Relaxed point defects in TaNbC (P3m1)

Each is one defect in a periodic cell, named by the atoms that it adds and removes. Nearby atoms may have rearranged, and its site needn't be the most stable one. Unless it was free, the lattice is the bulk crystal's, which may come from another functional.

Cu in place of one Ta atom (C18CuNb18Ta17), relaxed in r2SCAN:
54
Lattice="-9.3644 0 0 4.6822 -8.1098 0 0 0 9.9274" pbc="T T T"
Ta 0 -5.407 0.005
Cu 0 0 0.065
Nb -4.682 -6.322 2.448
Nb -7.816 -0.894 2.448
Nb -1.549 -0.894 2.448
Nb -1.564 -6.309 2.468
Nb 1.564 -6.309 2.468
Nb -6.252 -3.609 2.454
Nb -3.113 -3.609 2.454
Nb 0 -3.601 2.468
Nb -4.682 -0.891 2.454
C -3.119 -7.207 3.732
C 0 -7.209 3.731
C 3.119 -7.207 3.732
C -4.682 -4.508 3.714
C -1.561 -4.506 3.731
C 1.561 -4.506 3.731
C -6.245 -1.801 3.714
C -3.119 -1.801 3.714
C 0 -1.806 3.732
Ta -6.239 -5.41 4.961
Ta -3.126 -5.41 4.961
Ta 0 -5.407 4.969
Ta -7.804 -2.698 4.961
Ta -4.682 -2.703 4.955
Ta -1.56 -2.698 4.961
Ta -6.248 -0.002 4.961
Ta -3.117 -0.002 4.961
Ta 0 0 4.961
Nb -1.544 -6.298 7.409
Nb 1.544 -6.298 7.409
Nb -6.245 -3.605 7.438
Nb -3.12 -3.605 7.438
Nb 0 -3.623 7.409
Nb -4.682 -0.899 7.438
Nb -4.682 -6.341 7.457
Nb -7.832 -0.885 7.457
Nb -1.532 -0.885 7.457
C -3.077 -7.183 8.659
C 0 -7.216 8.702
C 3.077 -7.183 8.659
C -4.682 -4.516 8.7
C -1.567 -4.502 8.702
C 1.567 -4.502 8.702
C 0 -1.854 8.659
C -6.252 -1.797 8.7
C -3.112 -1.797 8.7
Ta -1.603 -8.103 9.926
Ta 1.603 -8.103 9.926
Ta -3.136 -5.446 9.926
Ta 3.136 -5.446 9.926
Ta -4.682 -2.703 9.912
Ta -1.534 -2.671 9.926
Ta 1.534 -2.671 9.926

Cu in place of one Nb atom (C18CuNb17Ta18), relaxed in r2SCAN:
54
Lattice="-9.3644 0 0 4.6822 -8.1098 0 0 0 9.9274" pbc="T T T"
Ta -4.678 -8.099 0.015
Ta -6.231 -5.408 0.015
Ta -3.124 -5.408 0.015
Ta 0.005 -5.415 0.011
Ta -7.79 -2.695 0.011
Ta -1.565 -2.695 0.011
Cu -4.678 -6.305 2.329
Nb -1.606 -6.311 2.467
Nb 1.615 -6.312 2.467
Nb -6.208 -3.642 2.467
Nb -3.147 -3.642 2.467
Nb 0.005 -3.602 2.484
Nb -7.818 -0.852 2.467
Nb -4.677 -0.898 2.457
Nb -1.537 -0.852 2.467
C 0.004 -7.201 3.72
C -1.565 -4.508 3.724
C 1.574 -4.508 3.724
C -6.243 -1.802 3.719
C -3.112 -1.802 3.72
C 0.005 -1.789 3.724
C -3.077 -7.229 3.763
C 3.086 -7.229 3.763
C -4.678 -4.457 3.763
Ta -4.678 -8.076 4.934
Ta -6.211 -5.42 4.934
Ta -3.144 -5.42 4.934
Ta 0.005 -5.407 4.951
Ta -7.796 -2.699 4.951
Ta -4.678 -2.683 4.981
Ta -1.559 -2.699 4.951
Ta -6.223 -0.006 4.981
Ta -3.133 -0.007 4.981
Nb -4.677 -6.305 7.435
Nb -1.562 -6.303 7.431
Nb 1.571 -6.303 7.431
Nb -6.238 -3.608 7.431
Nb -3.118 -3.608 7.431
Nb 0.005 -3.602 7.436
Nb -7.804 -0.895 7.431
Nb -4.678 -0.899 7.425
Nb -1.551 -0.895 7.431
C -3.115 -7.207 8.694
C 0.005 -7.205 8.691
C 3.124 -7.207 8.694
C -4.678 -4.501 8.694
C -1.557 -4.503 8.71
C 1.566 -4.503 8.71
C -6.239 -1.8 8.691
C -3.116 -1.8 8.691
C 0.005 -1.799 8.71
Ta -1.559 -8.106 9.924
Ta 1.568 -8.106 9.924
Ta -4.678 -2.704 9.924

Cu in place of one C atom (C17CuNb18Ta18), relaxed in r2SCAN:
54
Lattice="-9.3644 0 0 4.6822 -8.1098 0 0 0 9.9274" pbc="T T T"
Ta 1.561 -8.099 0.019
Ta -4.692 -2.709 0.019
Ta -1.551 -2.709 0.019
Nb -4.808 -6.235 2.353
Nb -1.435 -6.235 2.353
Nb -7.804 -1.047 2.353
Nb 1.561 -6.299 2.468
Nb -6.25 -3.609 2.468
Nb -3.121 -3.618 2.468
Nb 0.007 -3.609 2.468
Nb -4.694 -0.894 2.468
Nb -1.549 -0.894 2.468
Cu -3.121 -7.209 3.7
C 0.007 -7.209 3.731
C 3.115 -7.209 3.731
C -4.685 -4.499 3.731
C -1.558 -4.499 3.731
C 1.561 -4.505 3.739
C -6.239 -1.808 3.731
C -3.121 -1.802 3.719
C -0.004 -1.808 3.731
Ta -6.233 -5.412 4.959
Ta -0.01 -5.412 4.959
Ta -7.804 -2.691 4.959
Ta -4.676 -2.699 4.961
Ta -1.567 -2.699 4.961
Ta -3.121 -0.008 4.961
Ta -3.121 -5.269 5.068
Ta -6.124 -0.069 5.068
Ta -0.119 -0.069 5.068
Nb -4.682 -6.308 7.433
Nb -1.561 -6.308 7.433
Nb 1.561 -6.318 7.407
Nb -6.234 -3.599 7.407
Nb -3.121 -3.59 7.449
Nb -0.009 -3.599 7.407
Nb -7.804 -0.901 7.433
Nb -4.669 -0.909 7.449
Nb -1.574 -0.909 7.449
C -3.121 -7.209 8.691
C 0.003 -7.21 8.691
C 3.118 -7.21 8.691
C -4.683 -4.502 8.691
C -1.56 -4.502 8.691
C 1.561 -4.505 8.654
C -6.24 -1.804 8.691
C -3.121 -1.802 8.733
C -0.003 -1.804 8.691
Ta -4.68 -8.109 9.921
Ta -1.562 -8.109 9.921
Ta -3.121 -5.409 9.921
Ta 0.012 -5.4 9.903
Ta 3.11 -5.4 9.903
Ta 1.561 -2.717 9.903
